Relaxed structures: CdSe/MgTe on MgS0.25Te0.75(001)

Each layer is strained to the substrate's lattice, and an alloy is one quasirandom cell.

Bulk CdSe, strained in its (001) plane (CdSe), relaxed in r2SCAN+rVV10:
{"group": "I-4m2", "cell": {"a": 4.42, "c": 5.904}, "sites": [["Cd", "2a", 0, 0, 0], ["Se", "2d", 0, 0.5, 0.75]]}

A superlattice of the two layers (6 Cd, 6 Mg, 6 Se and 6 Te atoms), relaxed in r2SCAN:
24
Lattice="4.4201 0 0 0 4.4201 0 0 0 37.76" pbc="T T T"
Cd 0 0 0.709
Se 2.21 0 2.205
Cd 2.21 2.21 3.688
Se 0 2.21 5.17
Cd 0 0 6.65
Se 2.21 0 8.133
Cd 2.21 2.21 9.614
Se 0 2.21 11.098
Cd 0 0 12.579
Se 2.21 0 14.064
Cd 2.21 2.21 15.548
Se 0 2.21 17.048
Mg 0 0 18.403
Te 2.21 0 20.064
Mg 2.21 2.21 21.729
Te 0 2.21 23.401
Mg 0 0 25.07
Te 2.21 0 26.742
Mg 2.21 2.21 28.41
Te 0 2.21 30.08
Mg 0 0 31.747
Te 2.21 0 33.418
Mg 2.21 2.21 35.085
Te 0 2.21 36.74
